Relaxed surfaces of PdSn2 (Fm-3m)

Miller indices refer to the conventional cell with roughly a = 6.5 Å. A slab's termination, or an adsorbate's site, needn't be the most stable one. Unless it was free, the lattice is the bulk crystal's, which may come from another functional.

A (111) slab (2 Pd and 4 Sn atoms), relaxed in RPBE:
6
Lattice="4.6758 0 0 -2.3379 4.0494 0 0 0 20.0067" pbc="T T F"
Sn 2.338 1.35 7.149
Pd 0 0 8.258
Sn 0 2.7 8.918
Sn 0 0 11.088
Pd 0 2.7 11.749
Sn 2.338 1.35 12.858

A (111) slab with C added as an adsorbate (1 C, 6 Pd and 12 Sn atoms), relaxed in RPBE with the first 9 atoms held:
19
Lattice="0 8.0988 0 -7.0137 4.0494 0 0 0 20.0067" pbc="T T F"
Sn -2.338 1.35 5.899
Sn -4.676 5.399 5.899
Sn 0 5.399 5.899
Pd 0 0 7.008
Pd -2.338 4.049 7.008
Pd -4.676 8.099 7.008
Sn -4.676 2.7 7.668
Sn 0 2.7 7.668
Sn -2.338 6.749 7.668
Sn -2.398 3.973 9.8
Sn 0 7.811 9.781
Sn -4.616 8.022 9.8
Pd 0 2.821 10.418
Pd -2.397 6.62 10.534
Pd -4.617 10.67 10.534
C 0 1.158 11.569
Sn 0 5.339 11.638
Sn -4.825 5.076 11.974
Sn -2.189 9.125 11.974

A (111) slab with C added as an adsorbate (1 C, 6 Pd and 12 Sn atoms), relaxed in RPBE with the first 9 atoms held:
19
Lattice="0 8.0988 0 -7.0137 4.0494 0 0 0 20.0067" pbc="T T F"
Sn -2.338 1.35 5.899
Sn -4.676 5.399 5.899
Sn 0 5.399 5.899
Pd 0 0 7.008
Pd -2.338 4.049 7.008
Pd -4.676 8.099 7.008
Sn -4.676 2.7 7.668
Sn 0 2.7 7.668
Sn -2.338 6.749 7.668
Sn -0.071 8.058 9.733
Sn -2.128 4.095 9.835
Sn -4.531 8.258 9.835
Pd -4.587 2.97 10.491
Pd -6.736 6.69 10.491
Pd -2.244 6.803 10.545
C -5.471 4.94 10.859
Sn -2.285 1.508 11.641
Sn -6.85 9.415 11.641
Sn -4.107 5.728 12.291

A (111) slab (6 Pd and 12 Sn atoms), relaxed in RPBE with the first 9 atoms held:
18
Lattice="0 8.0988 0 -7.0137 4.0494 0 0 0 20.0067" pbc="T T F"
Sn -2.338 1.35 5.899
Sn -4.676 5.399 5.899
Sn 0 5.399 5.899
Pd 0 0 7.008
Pd -2.338 4.049 7.008
Pd -4.676 8.099 7.008
Sn -4.676 2.7 7.668
Sn 0 2.7 7.668
Sn -2.338 6.749 7.668
Sn -2.336 4.038 9.806
Sn -4.677 8.087 9.806
Sn 0 8.085 9.809
Pd 0 2.684 10.497
Pd -2.339 6.735 10.496
Pd -4.674 10.784 10.496
Sn -4.673 5.387 11.591
Sn 0 5.385 11.595
Sn -2.341 9.436 11.591

A (111) slab with CH3 added as an adsorbate (1 C, 3 H, 6 Pd and 12 Sn atoms), relaxed in RPBE with the first 9 atoms held:
22
Lattice="0 8.0988 0 -7.0137 4.0494 0 0 0 20.0067" pbc="T T F"
Sn -2.338 1.35 5.899
Sn -4.676 5.399 5.899
Sn 0 5.399 5.899
Pd 0 0 7.008
Pd -2.338 4.049 7.008
Pd -4.676 8.099 7.008
Sn -4.676 2.7 7.668
Sn 0 2.7 7.668
Sn -2.338 6.749 7.668
Sn -2.296 4.025 9.797
Sn -4.676 8.147 9.797
Sn -0.042 8.074 9.797
Pd -4.675 2.729 10.493
Pd -6.988 6.734 10.493
Pd -2.364 6.734 10.493
Sn -4.676 5.399 11.476
Sn -2.338 1.35 11.608
Sn 0 5.399 11.609
C -4.676 5.399 13.694
H -5.575 4.881 14.043
H -3.777 4.879 14.043
H -4.675 6.437 14.043
